Relaxed structures: Pa-3 SrN2O6(100) on Pa-3 RuS2(100)

1 cell of SrN2O6(100) on 2 of RuS2(100), with [001] along [011]; the film is strained by +3.4% and +3.4% in the plane and −2.0% along its normal. The learned potential PET-MAD placed the film on the substrate, for up to three pairs of terminations. DFT then relaxed up to 6 Å on each side of the interface, with the rest of the substrate held and the rest of the film rigid, and the same atoms of each slab alone.

The interface (20 N, 60 O, 32 Ru, 64 S and 10 Sr atoms), relaxed in r2SCAN+rVV10:
186
Lattice="5.6178 5.6178 0 -5.6178 5.6178 0 0 0 53.76" pbc="T T F"
S -2.177 3.375 6.531
S -0.63 6.182 6.526
S 4.988 6.182 6.526
S -2.177 8.993 6.531
Ru -0.032 2.696 7.228
Ru -2.772 5.503 7.23
Ru 2.845 5.503 7.23
Ru -0.032 8.313 7.228
S 0.631 4.908 7.735
S -3.439 7.717 7.733
S 2.179 7.717 7.733
S 0.631 10.526 7.735
S -0.623 2.156 9.298
S -2.183 4.965 9.301
S 3.435 4.965 9.301
S -0.623 7.774 9.298
Ru -2.794 2.804 9.941
Ru -0.011 5.613 9.941
Ru 5.607 5.613 9.941
Ru -2.794 8.422 9.941
S 0.641 3.44 10.58
S -3.448 6.249 10.582
S 2.17 6.249 10.582
S 0.641 9.058 10.58
S -0.629 0.629 12.124
S -2.18 3.438 12.124
S 3.438 3.438 12.124
S -0.629 6.247 12.124
Ru 0 2.809 12.753
Ru -2.809 5.618 12.753
Ru 2.809 5.618 12.753
Ru 0 8.427 12.753
S 2.18 2.18 13.382
S -4.989 4.989 13.382
S 0.629 4.989 13.382
S 2.18 7.798 13.382
S -0.629 2.18 14.933
S -2.18 4.989 14.933
S 3.438 4.989 14.933
S -0.629 7.798 14.933
Ru 0 0 15.562
Ru -2.809 2.809 15.562
Ru 2.809 2.809 15.562
Ru 0 5.618 15.562
S 0.629 3.438 16.191
S -3.438 6.247 16.191
S 2.18 6.247 16.191
S 0.629 9.055 16.191
S -0.629 0.629 17.742
S -2.18 3.438 17.742
S 3.438 3.438 17.742
S -0.629 6.247 17.742
Ru 0 2.809 18.371
Ru -2.809 5.618 18.371
Ru 2.809 5.618 18.371
Ru 0 8.427 18.371
S 2.18 2.18 19
S -4.989 4.989 19
S 0.629 4.989 19
S 2.18 7.798 19
S -0.629 2.18 20.551
S -2.18 4.989 20.551
S 3.438 4.989 20.551
S -0.629 7.798 20.551
Ru 0 0 21.18
Ru -2.809 2.809 21.18
Ru 2.809 2.809 21.18
Ru 0 5.618 21.18
S 0.629 3.438 21.808
S -3.438 6.247 21.808
S 2.18 6.247 21.808
S 0.629 9.055 21.808
S -2.175 3.439 23.347
S -2.173 9.057 23.347
S -0.638 6.245 23.352
S 4.985 6.239 23.355
Ru -0.003 2.8 23.984
Ru -2.812 5.611 23.994
Ru 2.808 5.612 23.987
Ru 0.002 8.421 23.992
S 0.621 4.985 24.625
S -3.445 7.779 24.616
S 2.171 7.787 24.618
S 0.624 10.595 24.647
S -0.645 2.116 26.155
S -2.198 4.934 26.197
S 3.426 4.935 26.178
S -0.635 7.735 26.178
Ru 0.001 5.525 26.721
Ru -2.838 8.345 26.675
Ru 2.77 8.348 26.683
Ru -0.008 11.159 26.754
S 0.664 3.384 27.338
S 2.116 6.249 27.338
S -3.463 6.239 27.396
S 0.621 9.004 27.418
O 4.992 6.213 28.744
O -0.676 5.859 28.896
O 3.684 4.558 29.313
N 4.016 5.723 29.446
O -1.353 3.865 29.524
N -0.526 4.772 29.561
O 0.544 4.652 30.218
O 3.478 6.529 30.238
Sr 0.873 1.938 30.334
Sr 0.894 7.415 30.333
O -4.477 4.66 30.363
O -1.92 7.706 30.442
N -3.706 4.622 31.34
N -1.942 8.48 31.418
O -3.323 3.517 31.805
O 2.578 3.249 31.894
O -3.305 5.687 31.868
O -0.878 8.886 31.941
O -0.511 2.915 32.338
O -0.492 0.748 32.474
O -0.3 6.048 32.488
O 1.864 6.152 32.475
N -0.903 1.856 32.892
N 0.808 5.675 32.95
O -1.697 1.916 33.85
O 0.861 4.828 33.862
Sr -1.999 4.641 33.977
Sr 3.617 4.643 33.98
O -2.305 7.289 34.132
O 0.846 9.949 34.112
N -3.047 7.454 35.132
N 0.79 9.211 35.124
O 2.381 2.999 35.594
O 1.845 8.726 35.606
O -3.6 6.468 35.678
O -0.318 8.951 35.665
O -0.808 3.666 36.055
O -0.437 5.81 36.143
O 4.656 5.923 36.106
O 2.493 6.142 36.052
N -0.249 4.648 36.603
N 3.6 6.409 36.592
O 0.492 4.472 37.606
O 3.652 7.148 37.603
Sr 0.814 1.828 37.746
Sr 0.812 7.452 37.742
O -4.486 4.797 37.884
O -2.031 7.735 37.897
N -3.741 4.636 38.884
N -1.979 8.469 38.914
O 2.067 9.094 39.348
O 2.584 3.337 39.398
O -3.19 5.626 39.427
O -0.868 8.738 39.445
O -0.364 2.813 39.835
O 1.938 5.963 39.823
O -0.229 6.168 39.866
O 4.888 6.283 39.92
N -0.918 1.827 40.382
N 0.827 5.689 40.354
O -1.661 1.997 41.38
O 0.773 4.942 41.368
Sr -1.999 4.641 41.507
Sr 3.617 4.643 41.509
O 0.846 9.949 41.641
O -2.305 7.289 41.661
N -3.08 7.373 42.63
N 0.823 9.18 42.616
O 2.184 2.875 43.064
O -0.275 8.762 43.06
O 1.896 8.813 43.149
O -3.518 6.326 43.168
O 2.488 5.948 43.63
O 4.646 6.07 43.635
O -0.661 3.512 43.676
O -0.612 5.673 43.682
N -0.305 4.585 44.218
N 3.549 6.333 44.178
Sr 0.831 1.738 45.199
Sr 0.657 7.483 45.185
O 0.349 4.564 45.282
O 3.51 6.965 45.251
O -2.046 7.446 45.396
O 0.634 10.209 45.43
N -4.198 4.58 46.435
N -2.063 8.073 46.507
O 1.907 9.119 46.809
O 2.477 2.886 46.927
O -3.937 5.656 46.997
O -1 8.213 47.122

The strained slab of Pa-3 SrN2O6(100) alone (20 N, 60 O and 10 Sr atoms), relaxed in r2SCAN+rVV10:
90
Lattice="5.6178 5.6178 0 -5.6178 5.6178 0 0 0 32" pbc="T T F"
O -0.049 3.594 6.697
O 2.597 6.557 6.684
O -0.278 5.751 6.899
O 4.758 6.336 6.866
N 0.181 4.664 7.285
N 3.671 6.782 7.268
O 0.908 4.637 8.338
O 3.649 7.491 8.334
Sr 0.777 1.911 8.541
O -4.381 4.698 8.472
O -1.888 7.858 8.501
Sr 0.931 7.386 8.553
N -3.692 4.677 9.517
N -1.924 8.522 9.558
O -3.376 3.587 10.049
O -3.316 5.753 10.048
O 2.597 3.193 10.09
O -0.857 8.904 10.102
O -0.578 0.761 10.637
O -0.512 2.93 10.592
O 1.918 6.106 10.627
O -0.251 6.03 10.661
N -0.948 1.867 11.1
N 0.854 5.655 11.123
O -1.735 1.915 12.062
O 0.903 4.843 12.066
Sr -1.995 4.64 12.197
Sr 3.62 4.642 12.199
O 0.849 9.948 12.331
O -2.302 7.287 12.351
N 0.793 9.21 13.344
N -3.044 7.452 13.351
O 2.384 2.997 13.814
O 1.849 8.724 13.825
O -3.597 6.466 13.898
O -0.315 8.95 13.885
O -0.805 3.665 14.275
O 4.66 5.922 14.326
O 2.496 6.14 14.272
O -0.434 5.809 14.363
N -0.245 4.646 14.823
N 3.604 6.407 14.811
O 0.496 4.471 15.825
O 3.655 7.146 15.823
Sr 0.817 1.826 15.966
Sr 0.816 7.451 15.961
O -4.483 4.796 16.104
O -2.028 7.733 16.116
N -3.738 4.635 17.103
N -1.976 8.468 17.133
O 2.587 3.335 17.618
O -3.187 5.624 17.647
O 2.07 9.092 17.568
O -0.865 8.736 17.664
O 1.941 5.962 18.043
O -0.361 2.812 18.055
O -0.226 6.166 18.086
O 4.891 6.282 18.139
N -0.915 1.825 18.602
N 0.83 5.688 18.574
O -1.658 1.995 19.599
O 0.776 4.941 19.587
Sr -1.995 4.64 19.726
Sr 3.62 4.642 19.729
O -2.302 7.287 19.88
O 0.849 9.948 19.86
N -3.077 7.371 20.85
N 0.826 9.179 20.835
O 2.187 2.873 21.283
O -0.272 8.761 21.279
O -3.515 6.325 21.387
O 1.899 8.811 21.368
O 2.491 5.946 21.85
O -0.658 3.511 21.896
O -0.609 5.671 21.901
O 4.649 6.068 21.854
N -0.301 4.583 22.437
N 3.552 6.332 22.397
Sr 0.834 1.736 23.418
Sr 0.66 7.482 23.404
O 0.352 4.562 23.502
O 3.513 6.964 23.47
O -2.043 7.444 23.615
O 0.638 10.208 23.649
N -4.194 4.578 24.654
N -2.06 8.071 24.726
O 1.91 9.117 25.028
O 2.481 2.885 25.147
O -3.934 5.654 25.216
O -0.996 8.212 25.341
